Relaxed point defects in Te4Ga3In (P3m1)

Each is one defect in a periodic cell, named by the atoms that it adds and removes. Nearby atoms may have rearranged, and its site needn't be the most stable one. Unless it was free, the lattice is the bulk crystal's, which may come from another functional.

One interstitial In atom (Ga21In8Te28, charge +2, atomic moments summing to 0.6 μB), relaxed in r2SCAN+rVV10:
57
Lattice="8.2436 7.1392 0 -2.0609 10.7088 0 0 0 17.2414" pbc="T T T"
Te 4.179 4.745 0.049
Te 0.042 4.769 0.041
Te 6.184 8.327 0.034
Te 6.224 15.502 0.051
Te 2.091 8.331 0.2
Te 0.017 11.916 0.217
Te 4.172 11.903 0.2
Ga -0.094 2.428 1.328
Ga 2.102 5.857 1.329
Ga 6.205 5.957 1.315
Ga 6.297 13.161 1.329
Ga -0.025 9.506 1.398
Ga 4.19 9.497 1.394
Ga 2.093 13.149 1.399
Ga 0.006 2.388 3.768
Ga 2.095 5.968 3.77
Ga 6.208 5.962 3.751
Ga 0.008 9.524 3.82
Ga 4.163 9.521 3.817
Ga 2.091 13.112 3.82
Ga 6.198 13.109 3.769
Te 0.035 4.774 4.967
Te 4.163 4.786 5.006
Te 2.097 8.33 5.005
Te 6.231 8.32 5.016
Te 0.021 11.918 4.994
Te 4.171 11.91 5.011
Te 6.2 15.47 5.01
Te -0.035 2.456 8.336
Te 2.002 5.988 8.344
Te 6.146 6.001 8.342
Te 6.163 13.138 8.345
Te -0.05 9.58 8.372
Te 4.091 9.568 8.387
Te 2.024 13.15 8.373
Ga -0.03 4.805 9.628
Ga 4.088 4.826 9.565
Ga 2.026 8.359 9.564
Ga 6.186 8.377 9.564
Ga -0.043 11.968 9.577
Ga 4.115 11.965 9.573
Ga 6.15 15.508 9.57
In -0.035 4.812 12.245
In 4.071 4.979 12.173
In 2.006 8.325 12.153
In 6.332 8.32 12.171
In -0.078 12.004 12.172
In 4.154 11.991 12.161
In 6.035 15.438 12.179
Te 4.132 9.542 13.552
Te -0.078 9.572 13.603
Te 2.037 13.195 13.596
Te -0.014 2.444 13.787
Te 2.004 6.024 13.764
Te 6.147 6.006 13.752
Te 6.145 13.135 13.769
In 2.077 10.743 15.434

One interstitial Ga atom (Ga22In7Te28, charge +3), relaxed in r2SCAN+rVV10:
57
Lattice="8.2436 7.1392 0 -2.0609 10.7088 0 0 0 17.2414" pbc="T T T"
Te 0.021 11.896 0.411
Ga 6.191 13.086 1.235
Ga -0.184 2.503 1.324
Ga 2.087 5.924 1.259
Ga 6.21 5.963 1.26
Ga 0.011 9.288 1.326
Ga 4.118 9.523 1.259
Ga 2.274 13.194 1.32
Ga 2.079 5.947 3.692
Ga 6.197 5.958 3.695
Ga 4.14 9.52 3.693
Ga 6.194 13.083 3.68
Ga -0.026 2.408 3.755
Ga 0.015 9.472 3.759
Ga 2.121 13.103 3.754
Te 0.028 4.787 4.942
Te 4.15 4.775 4.941
Te 2.118 8.314 4.944
Te 0.027 11.896 4.878
Te 6.182 15.448 4.938
Te 6.192 8.318 4.954
Te 4.176 11.879 4.951
Te -0.094 2.422 8.332
Te -0.032 9.458 8.321
Te 2.073 13.127 8.335
Te 6.134 5.95 8.419
Te 2.019 5.967 8.429
Te 4.09 9.507 8.407
Te 6.151 13.097 8.445
Ga -0.032 11.896 9.341
Ga -0.014 4.747 9.649
Ga 4.082 4.748 9.642
Ga 6.177 8.327 9.637
Ga 2.033 8.355 9.646
Ga 4.085 11.887 9.616
Ga 6.168 15.493 9.626
In -0.038 11.881 11.918
In 4.214 11.791 12.226
In 6.027 15.443 12.243
In 0.004 4.892 12.262
In 4 4.868 12.265
In 6.124 8.197 12.262
In 2.167 8.37 12.271
Te 0.018 2.36 13.691
Te -0.051 9.576 13.711
Te 1.987 13.038 13.65
Te 6.103 5.89 13.839
Te 1.998 6.027 13.847
Te 4.174 9.52 13.835
Te 6.137 13.101 13.794
Ga -0.008 11.911 15.044
Te 0.032 4.773 17.215
Te 4.167 4.764 17.23
Te 2.094 8.306 17.238
Te 6.193 8.327 17.233
Te 4.158 11.882 17.213
Te 6.197 15.462 17.219

One interstitial Ga atom (Ga22In7Te28, charge -1), relaxed in r2SCAN+rVV10:
57
Lattice="8.2436 7.1392 0 -2.0609 10.7088 0 0 0 17.2414" pbc="T T T"
Te 0.082 4.691 0
Te 4.202 4.686 0.01
Te 2.14 8.248 0.016
Te 6.272 8.253 0.002
Te 4.205 11.836 0.022
Te 6.269 15.394 0.011
Ga 0.075 2.313 1.242
Ga 4.195 9.448 1.246
Ga 2.129 5.872 1.257
Ga 6.255 5.876 1.251
Ga 0.07 9.454 1.251
Ga 2.125 13.022 1.258
Ga 6.259 13.019 1.261
Ga 0.069 2.308 3.676
Ga 2.133 5.888 3.69
Ga 6.273 5.886 3.685
Ga 0.075 9.441 3.685
Ga 4.201 9.447 3.681
Ga 2.132 13.024 3.691
Ga 6.253 13.023 3.695
Te 0.087 4.681 4.927
Te 4.217 4.703 4.918
Te 2.154 8.265 4.935
Te 6.273 8.261 4.933
Te 0.079 11.82 4.919
Te 4.202 11.822 4.929
Te 6.275 15.399 4.943
Te 1.914 13.222 8.24
Te 6.18 12.969 8.286
Te 2.088 6.023 8.383
Te 6.198 5.983 8.448
Te -0.038 9.502 8.44
Te 4.042 9.581 8.419
Te -0.051 2.371 8.534
Ga 3.942 12.023 9.509
Ga 6.132 15.293 9.547
Ga 4.141 4.811 9.627
Ga 0.047 4.818 9.659
Ga 2.065 8.368 9.67
Ga 0.064 11.915 9.664
Ga 6.002 10.072 10.356
Ga 7.611 7.387 10.459
In 4.067 4.723 12.243
In 4.131 11.896 12.153
In 6.113 15.514 12.171
In -0.103 4.732 12.269
In 2.026 8.318 12.274
In -0.089 11.869 12.269
In 6.006 8.296 12.451
Te 2.011 5.925 13.74
Te -0.079 9.482 13.738
Te 2.023 13.057 13.718
Te 6.107 13.117 13.73
Te -0.034 2.389 13.826
Te 6.108 5.858 13.83
Te 3.965 9.611 13.848
Te 0.086 11.827 17.24

One interstitial Ga atom (Ga22In7Te28, charge -3), relaxed in r2SCAN+rVV10:
57
Lattice="8.2436 7.1392 0 -2.0609 10.7088 0 0 0 17.2414" pbc="T T T"
Te 4.144 4.724 0.024
Te 2.087 8.309 0.038
Te 6.238 8.282 0.045
Te -0.023 11.839 0.037
Te 4.228 11.873 0.002
Te 0.063 4.751 0.106
Te 6.194 15.375 0.09
Ga 0.018 2.356 1.297
Ga 2.131 5.931 1.311
Ga 6.169 5.888 1.306
Ga 0.014 9.46 1.275
Ga 4.128 9.493 1.289
Ga 2.129 12.982 1.268
Ga 6.208 13.012 1.357
Ga 0.014 2.369 3.735
Ga 0.036 9.531 3.706
Ga 4.123 9.564 3.746
Ga 2.139 13.094 3.729
Ga 2.133 5.966 3.755
Ga 6.199 5.957 3.752
Ga 6.198 13.07 3.793
Te 0.04 11.908 4.95
Te 0.071 4.757 4.964
Te 4.177 4.765 5.023
Te 2.07 8.356 5
Te 6.211 8.355 4.989
Te 6.242 15.492 4.967
Te 4.174 11.907 5.075
Te 2.313 6.125 8
Te 5.936 13.261 8.199
Te -0.001 2.6 8.378
Te 4.193 9.665 8.441
Te 6.149 6.074 8.467
Te -0.045 9.565 8.458
Te 1.979 13.076 8.479
Ga 0.044 5.375 9.496
Ga 2.135 8.317 9.489
Ga 4.024 4.84 9.569
Ga 6.133 15.493 9.613
Ga 6.299 8.505 9.661
Ga -0.156 12.011 9.669
Ga 4.152 12.009 9.686
In -0.363 4.439 12.012
In 2.03 8.12 12.092
In 3.965 4.81 12.187
In 6.195 15.255 12.219
In 6.324 8.439 12.282
In -0.172 11.914 12.297
In 4.145 11.874 12.295
Te 1.775 5.786 13.619
Te 6.173 5.903 13.638
Te 4.049 9.386 13.639
Te 0.006 9.435 13.663
Te 2.003 13.082 13.654
Te 6.124 13.022 13.903
Te 0.002 2.316 14.117
Ga 6.159 17.689 15.403

One interstitial Ga atom (Ga22In7Te28, charge +2, atomic moments summing to 0.7 μB), relaxed in r2SCAN+rVV10:
57
Lattice="8.2436 7.1392 0 -2.0609 10.7088 0 0 0 17.2414" pbc="T T T"
Te 0.043 4.749 0.003
Te 4.174 4.749 0.01
Te 2.094 8.305 0.019
Te 6.211 8.326 0.012
Te 4.159 11.884 0.005
Te 6.216 15.463 0.009
Te 0.04 11.89 0.613
Ga 2.096 5.92 1.27
Ga 6.214 5.957 1.271
Ga 4.13 9.514 1.269
Ga 6.205 13.079 1.253
Ga -0.174 2.492 1.387
Ga 0.023 9.277 1.39
Ga 2.29 13.199 1.39
Ga 2.096 5.942 3.706
Ga 6.201 5.954 3.709
Ga 4.146 9.515 3.706
Ga 6.2 13.081 3.7
Ga -0.027 2.418 3.806
Ga 0.017 9.451 3.81
Ga 2.143 13.106 3.81
Te 0.033 11.891 4.916
Te 0.039 4.806 4.973
Te 4.161 4.781 4.98
Te 2.131 8.305 4.971
Te 6.193 8.311 4.98
Te 4.196 11.865 4.985
Te 6.173 15.439 4.973
Te -0.088 2.415 8.316
Te -0.04 9.472 8.31
Te 2.068 13.117 8.326
Te 2.027 5.958 8.367
Te 6.147 5.956 8.368
Te 4.075 9.522 8.354
Te 6.136 13.103 8.375
Ga -0.032 11.899 9.384
Ga -0.027 4.771 9.589
Ga 4.096 4.763 9.597
Ga 2.036 8.34 9.599
Ga 6.145 8.334 9.587
Ga 4.1 11.888 9.598
Ga 6.159 15.481 9.601
In -0.048 11.892 11.956
In -0.03 4.867 12.196
In 4.036 4.862 12.209
In 6.08 8.249 12.2
In 2.122 8.341 12.218
In 4.178 11.821 12.207
In 6.057 15.45 12.211
Te -0.042 2.38 13.599
Te -0.047 9.548 13.648
Te 2.002 13.073 13.597
Te 6.113 5.926 13.773
Te 1.994 5.989 13.771
Te 4.119 9.518 13.791
Te 6.138 13.104 13.753
Ga -0.041 11.936 15.144

One interstitial Ga atom (Ga22In7Te28, charge -2, atomic moments summing to 0.6 μB), relaxed in r2SCAN+rVV10:
57
Lattice="8.2436 7.1392 0 -2.0609 10.7088 0 0 0 17.2414" pbc="T T T"
Te 4.145 4.719 0.013
Te 2.078 8.276 0.011
Te 4.186 11.855 0.021
Te 0.058 4.718 0.092
Te 6.218 8.274 0.071
Te 0.017 11.839 0.051
Te 6.202 15.379 0.084
Ga 0.028 2.337 1.311
Ga 2.117 5.913 1.303
Ga 6.176 5.872 1.304
Ga 0.024 9.452 1.275
Ga 4.095 9.479 1.278
Ga 2.125 13.029 1.277
Ga 6.207 13.003 1.332
Ga 0.033 2.341 3.748
Ga 2.124 5.93 3.744
Ga 6.212 5.916 3.747
Ga 0.034 9.502 3.705
Ga 4.142 9.523 3.724
Ga 2.123 13.054 3.726
Ga 6.209 13.052 3.766
Te 0.064 4.733 4.97
Te 4.181 4.715 4.994
Te 2.09 8.332 4.968
Te 6.215 8.315 4.973
Te 0.053 11.87 4.967
Te 4.175 11.872 5.024
Te 6.247 15.456 4.971
Te 2.374 6.153 8.039
Te 6.006 13.25 8.243
Te 0.024 2.557 8.373
Te 6.223 6.07 8.453
Te -0.013 9.583 8.488
Te 4.205 9.682 8.474
Te 2.027 13.104 8.49
Ga 0.123 5.26 9.472
Ga 2.158 8.345 9.525
Ga 4.117 4.855 9.559
Ga 6.305 8.497 9.667
Ga -0.097 12.024 9.674
Ga 4.205 12.02 9.732
Ga 6.175 15.488 9.654
In -0.671 4.466 11.923
In 2.052 8.148 12.118
In 3.924 4.807 12.161
In 6.258 8.451 12.28
In 4.157 11.922 12.347
In -0.134 11.967 12.29
In 6.133 15.319 12.274
Te 1.673 5.759 13.486
Te 0.007 9.487 13.645
Te 6.087 5.944 13.666
Te 4.026 9.433 13.689
Te 1.995 13.135 13.691
Te -0.021 2.383 14.025
Te 6.083 13.12 14
Ga 6.145 17.766 15.365

One interstitial Te atom (Ga21In7Te29, charge +2), relaxed in r2SCAN+rVV10:
57
Lattice="8.2436 7.1392 0 -2.0609 10.7088 0 0 0 17.2414" pbc="T T T"
Te 2.107 8.344 0.037
Te 6.227 15.517 0.04
Te 0.058 4.818 0.056
Te 4.182 4.811 0.095
Te 6.212 8.344 0.051
Te 0.039 11.946 0.287
Te 4.213 11.914 0.322
Ga -0.098 2.497 1.332
Ga 2.116 5.988 1.329
Ga 6.226 5.985 1.336
Ga 0.05 9.444 1.339
Ga 4.141 9.436 1.363
Ga 6.335 13.221 1.362
Ga 2.113 13.246 1.492
Ga 0.052 2.398 3.78
Ga 2.116 5.993 3.762
Ga 6.213 5.961 3.763
Ga 0.042 9.533 3.782
Ga 4.141 9.532 3.794
Ga 6.212 13.127 3.799
Ga 2.099 13.155 3.902
Te 0.061 4.787 4.96
Te 2.102 8.345 5.027
Te 6.239 8.348 4.969
Te 0.033 11.907 5.02
Te 4.188 11.907 5.022
Te 6.222 15.501 5.006
Te 4.168 4.833 5.063
Te -0.12 2.425 8.314
Te 4.08 9.423 8.343
Te -0.048 9.451 8.328
Te 6.191 13.101 8.31
Te 1.982 5.961 8.382
Te 6.192 5.968 8.372
Te 2.007 13.078 8.497
Ga -0.166 11.838 9.468
Ga 4.19 11.818 9.469
Ga -0.04 4.753 9.647
Ga 4.1 4.843 9.565
Ga 6.156 15.433 9.628
Ga 2.017 8.33 9.654
Ga 6.172 8.318 9.663
In -0.463 11.649 12.029
In 4.433 11.672 12.041
In 4.081 5.087 12.151
In 6.119 15.401 12.249
In -0.034 4.756 12.272
In 6.172 8.291 12.306
In 2.003 8.357 12.277
Te 1.969 12.994 12.692
Te -0.015 2.382 13.804
Te 6.15 5.892 13.81
Te 2.006 5.951 13.789
Te -0.098 9.502 13.771
Te 4.093 9.509 13.776
Te 6.106 13.055 13.798
Te 2.091 12.28 15.364

One interstitial Te atom (Ga21In7Te29, charge +4), relaxed in r2SCAN+rVV10:
57
Lattice="8.2436 7.1392 0 -2.0609 10.7088 0 0 0 17.2414" pbc="T T T"
Te 4.153 4.817 0
Te 6.212 8.327 0.188
Te -0.008 11.88 0.181
Te 6.186 15.494 0.177
Ga 3.987 9.572 1.233
Ga 6.22 12.962 1.25
Ga 2.162 13.186 1.237
Ga 2.065 5.952 1.279
Ga 0.01 2.459 1.393
Ga 6.131 5.929 1.393
Ga 0.061 9.473 1.374
Ga 2.064 5.957 3.719
Ga 4.152 9.497 3.69
Ga 2.011 13.085 3.703
Ga 6.2 13.144 3.705
Ga -0.003 2.408 3.814
Ga 6.168 5.959 3.82
Ga 0.029 9.514 3.794
Te 4.134 11.906 4.834
Te 4.114 4.726 4.957
Te -0.002 4.805 4.96
Te 2.124 8.329 4.954
Te 6.18 8.351 4.986
Te 0.019 11.901 4.973
Te 6.205 15.469 4.976
Te 2.051 5.96 8.314
Te 6.104 13.094 8.349
Te -0.02 2.356 8.38
Te 6.178 5.971 8.394
Te -0.021 9.527 8.413
Te 4.114 9.544 8.379
Te 2.054 13.049 8.366
Ga 4.122 4.738 9.505
Ga -0.027 4.764 9.467
Ga 2.07 8.32 9.553
Ga 6.161 8.347 9.625
Ga 0.002 11.911 9.63
Ga 6.177 15.448 9.604
Ga 4.109 11.89 9.676
In 3.918 4.609 12.108
In -0.059 5.029 12.066
In 2.278 8.196 12.158
In 6.131 8.388 12.235
In 0.042 11.94 12.242
In 6.172 15.418 12.207
In 4.1 11.878 12.293
Te 6.104 5.918 13.697
Te 0.062 9.48 13.715
Te -0.013 2.48 13.784
Te 2.021 5.881 13.76
Te 4.079 9.499 13.849
Te 2.065 13.116 13.824
Te 6.181 13.066 13.792
Te 8.229 7.168 15.338
Te 0.056 4.732 17.236
Te 2.028 8.309 17.221
Te 4.142 11.914 17.206

One interstitial Te atom (Ga21In7Te29, charge -2), loosely relaxed in r2SCAN+rVV10:
57
Lattice="8.2436 7.1392 0 -2.0609 10.7088 0 0 0 17.2414" pbc="T T T"
Te 0.042 4.703 0.007
Te 2.096 8.32 0.043
Te 6.218 8.3 0.02
Te 6.23 15.408 0.002
Te 4.165 4.715 0.102
Te -0.008 11.845 0.058
Te 4.195 11.843 0.054
Ga -0.004 2.355 1.293
Ga 2.057 5.935 1.272
Ga 6.252 5.925 1.272
Ga 0 9.467 1.287
Ga 4.158 9.474 1.296
Ga 2.083 13.003 1.28
Ga 6.24 13.05 1.273
Ga -0.004 2.354 3.717
Ga 2.071 5.924 3.706
Ga 6.219 5.913 3.707
Ga -0.001 9.468 3.716
Ga 4.159 9.478 3.72
Ga 2.089 13.019 3.714
Ga 6.229 13.042 3.696
Te 4.155 4.711 4.916
Te 2.096 8.307 4.943
Te 0.004 11.853 4.93
Te 4.191 11.853 4.948
Te 0.041 4.725 4.967
Te 6.218 8.283 4.974
Te 6.205 15.401 4.954
Te 2.051 12.66 7.971
Te 1.986 6.092 8.169
Te 6.118 5.977 8.262
Te -0.321 9.497 8.284
Te 0.152 2.49 8.404
Te 4.163 9.425 8.378
Te 6.118 13.009 8.485
Ga 1.859 8.411 9.415
Ga 6.344 8.297 9.484
Ga 0.123 11.822 9.525
Ga 3.967 11.81 9.525
Ga 0.149 4.877 9.598
Ga 5.953 15.434 9.591
Ga 4.013 6.334 10.131
Te 3.89 3.816 10.874
In 2.219 8.076 12.029
In 6.136 8.171 12.091
In 3.902 11.903 12.143
In 0.144 4.759 12.205
In 0.157 11.843 12.158
In 6.069 15.409 12.188
Te 0.053 2.296 13.544
In 4.082 4.55 13.459
Te 0.025 9.353 13.525
Te 4.128 9.429 13.592
Te 6.099 12.964 13.56
Te 6.362 6.033 13.978
Te 1.852 6.065 14.061
Te 2.049 12.587 14.239

One interstitial Te atom (Ga21In7Te29, charge -4), relaxed in r2SCAN+rVV10:
57
Lattice="8.2436 7.1392 0 -2.0609 10.7088 0 0 0 17.2414" pbc="T T T"
Te 4.154 5.003 0.145
Te 6.121 8.282 0.105
Te 1.981 8.444 0.134
Te 6.187 15.288 0.132
Te 0.216 4.751 0.151
Te -0.427 11.733 0.257
Te 4.567 11.686 0.259
Ga 2.069 12.955 0.644
Ga 6.269 5.929 1.344
Ga -0.204 2.412 1.434
Ga 2.138 6.081 1.4
Ga -0.151 9.434 1.429
Ga 4.117 9.374 1.408
Ga 6.427 12.997 1.467
Ga 2.08 13.068 3.238
Ga -0.071 2.435 3.839
Ga 2.079 6.014 3.812
Ga 6.248 5.966 3.766
Ga -0.019 9.471 3.841
Ga 4.14 9.459 3.815
Ga 6.296 13.11 3.868
Te 4.173 4.684 4.833
Te 4.119 11.917 4.847
Te 0.069 11.952 4.846
Te 0.099 4.771 5.133
Te 2.08 8.348 5.124
Te 6.191 8.295 5.1
Te 6.186 15.471 5.135
Te 2.49 13.286 8.213
Te -0.221 2.572 8.311
Te 6.369 6.153 8.441
Te 6.356 13.204 8.387
Te 2.102 5.984 8.478
Te 4.12 9.481 8.465
Te 0.074 9.571 8.473
Ga 4.329 4.899 9.518
Ga 0.182 12.327 9.511
Ga 4.349 11.916 9.55
Ga 0.048 4.791 9.728
Ga 2.066 8.394 9.735
Ga 6.288 15.557 9.739
Ga 6.298 8.414 9.842
In -1.201 11.298 11.623
In 4.123 4.839 12.097
In 4.208 11.847 12.148
In 1.941 8.347 12.346
Te 1.585 12.793 12.271
In -0.066 4.64 12.367
In 6.215 15.382 12.365
In 6.094 8.361 12.491
Te 2.081 5.879 13.733
Te 6.097 5.821 13.811
Te -0.058 9.595 13.84
Te 3.966 9.607 13.842
Te 0.023 2.324 13.934
Te 6.083 13.013 13.869
Te 2.062 12.729 15.226

One interstitial Te atom (Ga21In7Te29, charge +1, atomic moments summing to 0.6 μB), loosely relaxed in r2SCAN+rVV10:
57
Lattice="8.2436 7.1392 0 -2.0609 10.7088 0 0 0 17.2414" pbc="T T T"
Te 0.055 4.779 0.098
Te 4.168 4.807 0.137
Te 2.101 8.36 0.087
Te 6.22 8.352 0.095
Te 6.233 15.495 0.093
Te 0.015 11.934 0.23
Te 4.204 11.905 0.325
Ga 2.095 5.991 1.345
Ga 6.224 5.983 1.349
Ga -0.034 2.436 1.387
Ga 0.035 9.505 1.37
Ga 4.149 9.457 1.395
Ga 6.309 13.168 1.393
Ga 2.076 13.177 1.451
Ga 0.021 2.41 3.816
Ga 2.097 5.983 3.775
Ga 6.209 5.97 3.775
Ga 0.03 9.538 3.802
Ga 4.147 9.52 3.819
Ga 6.224 13.121 3.818
Ga 2.076 13.136 3.866
Te 0.058 4.79 5.018
Te 2.094 8.341 5.035
Te 6.227 8.336 5.025
Te 0.025 11.911 5.044
Te 4.17 11.912 5.025
Te 6.213 15.501 5.019
Te 4.161 4.812 5.053
Te -0.126 2.418 8.311
Te 6.217 5.96 8.346
Te -0.048 9.434 8.332
Te 4.086 9.401 8.34
Te 6.205 13.099 8.304
Te 1.972 5.966 8.359
Te 2.003 13.08 8.502
Ga 4.206 11.804 9.447
Ga 4.103 4.881 9.531
Ga -0.182 11.82 9.461
Ga -0.032 4.743 9.644
Ga 6.157 15.422 9.646
Ga 2.021 8.32 9.661
Ga 6.177 8.295 9.669
In -0.486 11.638 12.021
In 4.449 11.659 12.013
In 4.078 5.146 12.109
In -0.035 4.754 12.271
In 6.162 8.286 12.317
In 1.996 8.352 12.285
In 6.137 15.413 12.272
Te 1.966 13.029 12.49
Te -0.012 2.38 13.804
Te 2.009 5.942 13.795
Te 6.139 5.882 13.814
Te -0.082 9.526 13.792
Te 4.085 9.517 13.766
Te 6.102 13.047 13.79
Te 2.268 12.51 15.122

One interstitial Te atom (Ga21In7Te29, charge +3, atomic moments summing to 0.6 μB), relaxed in r2SCAN+rVV10:
57
Lattice="8.2436 7.1392 0 -2.0609 10.7088 0 0 0 17.2414" pbc="T T T"
Te 0.154 4.773 0.009
Te 4.256 4.843 0.018
Te 6.317 8.37 0.209
Te 0.192 11.976 0.18
Te 6.303 15.553 0.223
Ga 2.174 5.991 1.288
Ga 4.076 9.624 1.258
Ga 6.314 12.985 1.273
Ga 2.26 13.232 1.331
Ga 0.168 2.478 1.38
Ga 6.212 5.969 1.414
Ga 0.182 9.585 1.383
Ga 2.161 6.002 3.727
Ga 4.234 9.551 3.709
Ga 6.282 13.172 3.727
Ga 0.103 2.444 3.8
Ga 6.25 5.993 3.835
Ga 0.113 9.571 3.8
Ga 2.145 13.152 3.771
Te 4.24 11.936 4.907
Te 0.097 4.838 4.961
Te 4.196 4.795 5.016
Te 2.201 8.375 4.964
Te 6.279 8.397 4.98
Te 0.113 11.949 4.998
Te 6.294 15.507 4.985
Te 1.955 5.93 8.315
Te 1.969 13.007 8.338
Te 6.042 13.044 8.344
Te -0.095 2.322 8.361
Te 6.084 5.923 8.38
Te -0.108 9.479 8.388
Te 4.024 9.503 8.366
Ga -0.101 4.716 9.491
Ga 4.012 4.687 9.505
Ga 1.979 8.291 9.555
Ga 6.08 8.305 9.595
Ga -0.079 11.861 9.6
Ga 4.024 11.857 9.647
Ga 6.089 15.403 9.583
In 3.851 4.585 12.096
In -0.159 4.968 12.094
In 2.175 8.168 12.162
In 6.018 8.312 12.193
In -0.06 11.876 12.204
In 6.015 15.373 12.177
In 3.982 11.85 12.261
Te 5.927 5.846 13.575
Te -0.134 2.384 13.713
Te 1.92 5.858 13.738
Te -0.093 9.421 13.674
Te 3.998 9.476 13.809
Te 1.935 13.049 13.787
Te 6.05 13.031 13.766
Te 8.218 7.135 15.396
Te 2.125 8.355 17.239
Te 4.227 11.967 17.239

One interstitial Te atom (Ga21In7Te29, charge -1, atomic moments summing to 0.6 μB), loosely relaxed in r2SCAN+rVV10:
57
Lattice="8.2436 7.1392 0 -2.0609 10.7088 0 0 0 17.2414" pbc="T T T"
Te 0.032 4.713 0.014
Te 2.099 8.328 0.046
Te 6.216 8.306 0.014
Te 6.231 15.415 0.002
Te 4.163 4.721 0.108
Te -0.009 11.85 0.051
Te 4.196 11.853 0.052
Ga -0.004 2.358 1.28
Ga 2.052 5.943 1.269
Ga 6.255 5.934 1.267
Ga 0.001 9.475 1.277
Ga 4.162 9.484 1.285
Ga 2.081 13.002 1.273
Ga 6.232 13.062 1.275
Ga 0 2.354 3.699
Ga 2.069 5.937 3.697
Ga 6.222 5.925 3.699
Ga -0.002 9.482 3.703
Ga 4.163 9.498 3.705
Ga 2.086 13.028 3.705
Ga 6.217 13.058 3.695
Te 0.033 4.726 4.939
Te 4.155 4.725 4.897
Te 2.098 8.327 4.918
Te 0.003 11.861 4.922
Te 4.184 11.866 4.942
Te 6.217 8.299 4.955
Te 6.211 15.418 4.951
Te 2.046 12.733 7.977
Te 1.929 6.06 8.067
Te 6.19 5.971 8.209
Te -0.217 9.488 8.401
Te 4.142 9.473 8.368
Te 0.093 2.447 8.462
Te 6.121 13.016 8.463
Ga 1.96 8.324 9.433
Ga 6.259 8.281 9.516
Ga 0.148 11.879 9.541
Ga 3.949 11.879 9.54
Ga 0.118 4.863 9.604
Ga 5.988 15.419 9.617
Ga 3.999 6.119 9.819
Te 3.71 3.876 10.988
In 2.18 8.038 12.06
In 6.189 8.174 12.125
In 0.186 4.762 12.211
In 0.168 11.833 12.176
In 3.943 11.879 12.161
In 6.052 15.364 12.212
Te 0.07 2.297 13.55
Te 0.02 9.344 13.504
In 4.091 4.575 13.593
Te 4.126 9.396 13.566
Te 6.121 12.933 13.591
Te 6.392 6.031 13.998
Te 1.834 6.076 14.118
Te 2.075 12.583 14.225

In in place of one Ga atom (Ga20In8Te28, charge -2), relaxed in r2SCAN+rVV10:
56
Lattice="8.2436 7.1392 0 -2.0609 10.7088 0 0 0 17.2414" pbc="T T T"
Te 4.144 4.746 0.003
Te 0.023 4.75 0.006
Te 2.094 8.308 0.011
Te 0.025 11.879 0.029
Te 6.199 15.448 0.007
Ga -0.002 2.369 1.247
Ga 4.145 9.506 1.246
Ga 2.072 5.936 1.258
Ga 6.192 5.939 1.252
Ga 0.009 9.492 1.26
Ga 2.082 13.077 1.254
Ga 6.188 13.075 1.256
Ga 0.011 2.38 3.681
Ga 6.205 5.944 3.683
Ga 2.077 5.957 3.686
Ga 0.014 9.501 3.696
Ga 4.137 9.503 3.678
Ga 2.083 13.081 3.688
Ga 6.187 13.093 3.689
Te 0.027 4.763 4.919
Te 4.151 4.759 4.923
Te 2.095 8.325 4.946
Te 6.211 8.321 4.925
Te 0.027 11.893 4.921
Te 4.153 11.876 4.929
Te 6.205 15.463 4.946
Te -0.202 2.61 8.271
Te 2.154 13.248 8.295
Te 6.327 6.174 8.404
Te -0.001 9.617 8.383
Te 5.983 13.275 8.397
Te 2.07 5.991 8.481
Te 4.047 9.567 8.52
Ga 4.3 4.888 9.569
Ga -0.169 4.951 9.577
Ga 1.919 8.412 9.647
Ga 6.226 8.492 9.693
Ga 4.03 11.99 9.675
Ga 6.294 15.63 9.651
In 2.004 2.678 10.191
In 0.128 4.565 12.174
In 4.038 4.594 12.167
In 1.969 8.284 12.263
In 6.246 8.318 12.302
In -0.066 11.576 12.321
In 4.048 11.901 12.284
In 6.24 15.424 12.267
Te 2.077 5.887 13.726
Te 6.143 5.857 13.667
Te 4.081 9.469 13.702
Te 6.219 12.979 13.658
Te 2 13.02 13.826
Te -0.006 2.319 13.901
Te -0.025 9.319 14.003
Te 6.206 8.306 17.229
Te 4.152 11.883 17.237

In in place of one Te atom (Ga21In8Te27, charge +1), relaxed in r2SCAN+rVV10:
56
Lattice="8.2436 7.1392 0 -2.0609 10.7088 0 0 0 17.2414" pbc="T T T"
Te 0.063 4.729 0.094
Te 6.233 8.312 0.116
Te 0.064 11.873 0.116
Ga 6.175 13.083 1.245
Ga 6.242 5.868 1.257
Ga 2.162 5.957 1.252
Ga 0.044 9.433 1.259
Ga 4.108 9.543 1.258
Ga 2.153 13.119 1.257
Ga 0.046 2.362 1.38
Ga 2.121 5.939 3.687
Ga 6.228 5.912 3.692
Ga 0.048 9.489 3.692
Ga 4.15 9.523 3.694
Ga 2.126 13.078 3.693
Ga 6.215 13.075 3.683
Ga 0.052 2.359 3.792
Te 4.178 4.737 4.933
Te 0.058 4.776 4.922
Te 2.124 8.309 4.931
Te 6.208 8.293 4.92
Te 0.095 11.862 4.931
Te 4.187 11.887 4.948
Te 6.244 15.444 4.928
Te -0.058 2.424 8.125
Te 6.161 5.947 8.375
Te 2.011 5.987 8.37
Te -0.079 9.527 8.39
Te 4.023 9.564 8.403
Te 6.088 13.096 8.401
Te 2.016 13.167 8.422
Ga -0.045 4.718 9.527
Ga 6.2 8.385 9.475
Ga -0.119 11.976 9.482
Ga 1.992 8.343 9.63
Ga 4.091 4.848 9.656
Ga 4.048 11.924 9.684
Ga 6.144 15.454 9.661
In -0.1 4.289 12.117
In 6.512 8.578 12.072
In -0.356 12.162 12.097
In 1.967 8.31 12.244
In 4.113 4.973 12.268
In 3.948 11.874 12.3
In 6.213 15.388 12.274
Te 4.223 9.39 13.641
Te 1.804 5.826 13.674
Te 6.293 6.155 13.672
Te -0.067 9.734 13.669
Te 6.194 12.907 13.689
Te 1.843 13.219 13.664
In 0.054 2.257 15.04
Te 4.192 4.752 17.202
Te 2.118 8.305 17.206
Te 4.163 11.883 17.203
Te 6.245 15.439 17.204
